Relaxed crystal structures

Ag5BrF4 (R-3m), relaxed in r2SCAN+rVV10:
{"group": "R-3m", "cell": {"a": 4.093, "c": 30.813}, "sites": [["Ag", "3a", 0, 0, 0], ["Ag", "6c", 0, 0, 0.218], ["Ag", "6c", 0, 0, 0.3914], ["Br", "3b", 0, 0, 0.5], ["F", "6c", 0, 0, 0.0851], ["F", "6c", 0, 0, 0.3039]]}

YBrF (P4/nmm), relaxed in r2SCAN+rVV10:
{"group": "P4/nmm", "origin": 2, "cell": {"a": 3.703, "c": 8.731}, "sites": [["Y", "2c", 0.25, 0.25, 0.178], ["Br", "2c", 0.25, 0.25, 0.6663], ["F", "2a", 0.75, 0.25, 0]]}

Cs4BrF2 (R-3m), relaxed in r2SCAN+rVV10:
{"group": "R-3m", "cell": {"a": 4.51, "c": 47.672}, "sites": [["Br", "3a", 0, 0, 0], ["Cs", "6c", 0, 0, 0.3832], ["Cs", "6c", 0, 0, 0.1162], ["F", "6c", 0, 0, 0.25]]}

Ag4BrF2 (P4/mmm), relaxed in r2SCAN+rVV10:
{"group": "P4/mmm", "cell": {"a": 4.121, "c": 7.251}, "sites": [["Ag", "4i", 0, 0.5, 0.2924], ["Br", "1a", 0, 0, 0], ["F", "1b", 0, 0, 0.5], ["F", "1d", 0.5, 0.5, 0.5]]}

Ag2F (I4/mmm), relaxed in r2SCAN+rVV10:
{"group": "I4/mmm", "cell": {"a": 2.856, "c": 10.49}, "sites": [["F", "2a", 0, 0, 0], ["Ag", "4e", 0, 0, 0.3464]]}

PtBr2F (Immm), relaxed in r2SCAN+rVV10:
{"group": "Immm", "cell": {"a": 4.284, "b": 3.647, "c": 11.316}, "sites": [["Pt", "2a", 0, 0, 0], ["F", "2b", 0.5, 0, 0], ["Br", "4j", 0, 0.5, 0.1487]]}

PdBr2F (Immm), relaxed in r2SCAN+rVV10:
{"group": "Immm", "cell": {"a": 4.159, "b": 3.626, "c": 11.477}, "sites": [["Pd", "2a", 0, 0, 0], ["F", "2b", 0.5, 0, 0], ["Br", "4j", 0, 0.5, 0.1488]]}

NbBr2F (C2/m), relaxed in r2SCAN+rVV10:
{"group": "C2/m", "cell": {"a": 13.876, "b": 4.1, "c": 6.894, "beta": 105.47}, "sites": [["Nb", "4i", -0.0003, 0, 0.2059], ["F", "4i", -0.0005, 0.5, 0.216], ["Br", "4i", 0.1585, 0, 0.0864], ["Br", "4i", 0.1314, 0, 0.5698]]}

RuBr2F (Immm), relaxed in r2SCAN+rVV10:
{"group": "Immm", "cell": {"a": 3.971, "b": 3.676, "c": 11.853}, "sites": [["Ru", "2a", 0, 0, 0], ["F", "2b", 0.5, 0, 0], ["Br", "4j", 0, 0.5, 0.1422]]}

PdBr2F (C2), relaxed in r2SCAN+rVV10:
{"group": "C2", "cell": {"a": 6.35, "b": 10.255, "c": 6.196, "beta": 108.7}, "sites": [["Pd", "2a", 0, 0.16, 0], ["Pd", "2a", 0, 0.8397, 0], ["F", "4c", 0.1746, 0.0115, 0.1864], ["Br", "4c", 0.2293, 0.3263, 0.2419], ["Br", "4c", 0.2584, 0.6651, 0.2434]]}

PdBr2F (Immm), relaxed in r2SCAN+rVV10:
{"group": "Immm", "cell": {"a": 7.547, "b": 7.131, "c": 7.039}, "sites": [["Pd", "2a", 0, 0, 0], ["Pd", "2d", 0.5, 0, 0.5], ["F", "4e", 0.2562, 0, 0], ["Br", "8l", 0, 0.2526, 0.2388]]}
